Relaxed structures: I-42d CuAlSe2(110) on F-43m CdTe(110)

2 cells of CuAlSe2(110) on 3 of CdTe(110), with [1-10] along [1-1-2]; the film is strained by +2.6% and +1.4% in the plane and −1.6% along its normal. The learned potential PET-MAD placed the film on the substrate, for up to three pairs of terminations. DFT then relaxed up to 6 Å on each side of the interface, with the rest of the substrate held and the rest of the film rigid, and the same atoms of each slab alone.

The interface (24 Al, 30 Cd, 24 Cu, 48 Se and 30 Te atoms), relaxed in r2SCAN+rVV10:
156
Lattice="4.6152 6.5269 0 -9.2304 6.5269 0 0 0 60.48" pbc="T T F"
Te -4.618 5.041 7.694
Te -0.002 5.041 7.694
Te -4.618 11.568 7.694
Cd -2.311 3.733 8.5
Cd 2.304 3.733 8.5
Cd -2.311 10.26 8.5
Cd -4.616 6.459 10.114
Cd -0.001 6.459 10.114
Cd -4.616 12.986 10.114
Te -6.926 8.105 10.242
Te -2.31 8.105 10.242
Te 2.305 8.106 10.242
Cd -2.308 3.264 12.505
Cd 2.308 3.264 12.505
Te -4.615 4.895 12.505
Te 0 4.895 12.505
Cd -2.308 9.79 12.505
Te -4.615 11.422 12.505
Cd 0 0 14.812
Te -2.308 1.632 14.812
Cd -4.615 6.527 14.812
Cd 0 6.527 14.812
Te -6.923 8.159 14.812
Te -2.308 8.159 14.812
Cd -2.308 3.264 17.12
Cd 2.308 3.264 17.12
Te -4.615 4.895 17.12
Te 0 4.895 17.12
Cd -2.308 9.79 17.12
Te -4.615 11.422 17.12
Cd 0 0 19.428
Te -2.308 1.632 19.428
Cd -4.615 6.527 19.428
Cd 0 6.527 19.428
Te -6.923 8.159 19.428
Te -2.308 8.159 19.428
Cd -2.308 3.264 21.735
Cd 2.308 3.263 21.735
Te -4.615 4.895 21.735
Te 0 4.895 21.735
Cd -2.308 9.79 21.735
Te -4.615 11.422 21.735
Cd 0 0 24.043
Te -2.308 1.632 24.043
Cd -4.615 6.527 24.043
Cd 0 6.527 24.043
Te -6.923 8.159 24.043
Te -2.308 8.159 24.043
Te -4.689 4.732 26.197
Cd -2.58 9.926 26.175
Cd -2.313 3.258 26.381
Te 0.041 4.829 26.376
Cd -6.801 9.734 26.428
Te -4.745 11.669 26.49
Cd -0.233 7.055 28.054
Te -2.603 8.357 28.4
Cd -4.294 6.177 28.522
Te -6.595 7.903 28.624
Te -2.469 1.797 28.867
Cd -0.019 0.151 28.971
Se 3.059 5.085 30.756
Se -3.61 5.199 30.946
Al -6.235 9.223 31.008
Al -3.513 2.835 31.188
Se 0.714 2.006 31.363
Se -1.088 8.449 31.353
Cu -1.621 6.142 31.699
Cu -4.302 12.669 31.708
Se -4.782 8.476 32.848
Cu -4.717 6.048 32.937
Cu 2.412 6.037 32.892
Se -7.091 5.236 33.011
Al -2.486 9.331 33.042
Se -2.451 1.949 33.154
Se -0.03 5.234 33.178
Al -0.234 2.838 33.333
Cu -5.856 9.296 34.893
Cu -3.72 2.81 35.038
Se 3.348 5.223 34.993
Se -3.623 5.252 34.976
Al -8.224 6.051 35
Al -1.333 6.094 35.021
Se -1.383 8.508 35.037
Se 1.08 1.938 35.111
Cu -0.192 2.803 36.947
Se -7.076 5.24 36.946
Se -0.154 5.24 36.946
Al -4.795 6.059 36.948
Al 2.128 6.059 36.948
Cu -2.5 9.33 36.947
Se -2.478 1.955 36.953
Se -4.786 8.482 36.953
Se 1 1.978 38.893
Al -3.641 2.796 38.889
Se -3.631 5.22 38.885
Se 3.292 5.22 38.885
Cu -8.266 6.068 38.886
Cu -1.343 6.068 38.886
Se -1.307 8.505 38.893
Al -5.949 9.323 38.889
Se -2.461 1.977 40.825
Al -0.18 2.795 40.828
Se -7.093 5.218 40.833
Se -0.17 5.218 40.833
Cu -4.807 6.066 40.826
Cu 2.115 6.066 40.826
Se -4.769 8.504 40.825
Al -2.487 9.322 40.828
Se 0.985 1.956 42.765
Cu -3.651 2.805 42.765
Se -3.615 5.242 42.772
Se 3.308 5.242 42.772
Al -8.257 6.059 42.769
Al -1.334 6.059 42.769
Se -1.323 8.483 42.765
Cu -5.958 9.332 42.765
Se -2.478 1.955 44.712
Cu -0.192 2.803 44.705
Se -7.076 5.24 44.705
Se -0.154 5.24 44.705
Al -4.795 6.059 44.707
Al 2.128 6.059 44.707
Se -4.786 8.482 44.712
Cu -2.5 9.33 44.705
Al -3.641 2.796 46.648
Se -3.631 5.22 46.644
Se 3.292 5.22 46.644
Cu -8.266 6.068 46.645
Cu -1.343 6.068 46.645
Al -5.949 9.323 46.648
Se 1 1.978 46.652
Se -1.307 8.505 46.652
Se -2.415 1.951 48.556
Al -0.138 2.801 48.603
Se -7.096 5.218 48.568
Se -0.173 5.218 48.568
Se -4.722 8.478 48.556
Al -2.445 9.328 48.603
Cu -4.8 6.034 48.699
Cu 2.123 6.034 48.699
Se 1.06 1.928 50.49
Al -8.297 6.032 50.521
Al -1.374 6.032 50.521
Se -1.248 8.455 50.49
Se -3.586 5.079 50.559
Se 3.337 5.079 50.559
Cu -3.418 2.472 50.696
Cu -5.725 8.999 50.696
Cu -0.577 2.967 51.849
Al -5.112 6.46 51.75
Al 1.81 6.46 51.75
Cu -2.885 9.494 51.849
Se -7.084 5.289 52.417
Se -0.161 5.289 52.417
Se -2.45 1.95 52.795
Se -4.758 8.477 52.795

The strained slab of I-42d CuAlSe2(110) alone (24 Al, 24 Cu and 48 Se atoms), relaxed in r2SCAN+rVV10:
96
Lattice="4.6152 6.5269 0 -9.2304 6.5269 0 0 0 35.84" pbc="T T F"
Se -3.601 5.231 6.924
Se 3.319 5.229 6.922
Se 1.002 2.037 7.275
Se -1.304 8.565 7.274
Cu -8.645 6.253 7.845
Cu -1.717 6.254 7.845
Al -3.954 3.211 7.976
Al -6.262 9.736 7.974
Cu -4.592 5.735 9.012
Cu 2.335 5.736 9.012
Se -2.426 1.816 9.155
Al -0.21 2.768 9.182
Se -7.024 5.195 9.22
Se -0.099 5.195 9.22
Se -4.735 8.343 9.154
Al -2.518 9.294 9.181
Cu -3.639 2.767 11.019
Cu -5.946 9.293 11.019
Se 0.982 1.961 11.142
Al -8.217 6.067 11.117
Al -1.295 6.067 11.117
Se -1.326 8.488 11.142
Se -3.573 5.218 11.153
Se 3.35 5.218 11.153
Se -2.48 1.954 13.072
Cu -0.194 2.803 13.065
Se -7.079 5.24 13.065
Se -0.156 5.24 13.065
Al -4.797 6.059 13.067
Al 2.126 6.059 13.067
Se -4.788 8.481 13.072
Cu -2.502 9.33 13.065
Se 0.998 1.978 15.012
Al -3.643 2.796 15.008
Se -3.633 5.219 15.004
Se 3.29 5.219 15.004
Cu -8.268 6.068 15.005
Cu -1.345 6.068 15.005
Se -1.31 8.505 15.012
Al -5.951 9.322 15.008
Se -2.463 1.977 16.944
Al -0.182 2.795 16.947
Cu -4.81 6.066 16.945
Cu 2.113 6.066 16.945
Se -4.771 8.504 16.944
Al -2.489 9.322 16.947
Se -7.096 5.218 16.952
Se -0.173 5.218 16.952
Se 0.983 1.956 18.883
Cu -3.653 2.805 18.884
Se -3.617 5.242 18.891
Se 3.305 5.242 18.891
Al -8.259 6.059 18.887
Al -1.336 6.059 18.887
Se -1.325 8.483 18.883
Cu -5.96 9.332 18.884
Se -2.48 1.954 20.831
Cu -0.194 2.803 20.824
Se -7.079 5.24 20.824
Se -0.156 5.24 20.824
Al -4.797 6.059 20.826
Al 2.126 6.059 20.826
Se -4.788 8.481 20.831
Cu -2.502 9.33 20.824
Se 0.998 1.978 22.77
Al -3.643 2.796 22.767
Se -3.633 5.219 22.763
Se 3.29 5.219 22.763
Cu -8.268 6.068 22.764
Cu -1.345 6.068 22.764
Se -1.31 8.505 22.77
Al -5.951 9.322 22.767
Se -2.417 1.951 24.675
Al -0.14 2.8 24.721
Se -7.098 5.218 24.687
Se -0.175 5.218 24.687
Se -4.724 8.477 24.675
Al -2.448 9.327 24.721
Cu -4.802 6.034 24.818
Cu 2.12 6.034 24.818
Se 1.057 1.928 26.609
Al -8.299 6.032 26.64
Al -1.376 6.032 26.64
Se -1.25 8.455 26.609
Se -3.588 5.079 26.678
Se 3.335 5.079 26.678
Cu -3.42 2.472 26.815
Cu -5.727 8.999 26.815
Al -5.114 6.46 27.869
Al 1.808 6.46 27.869
Cu -0.579 2.966 27.968
Cu -2.887 9.493 27.968
Se -7.087 5.289 28.536
Se -0.164 5.289 28.536
Se -2.453 1.95 28.914
Se -4.76 8.476 28.914
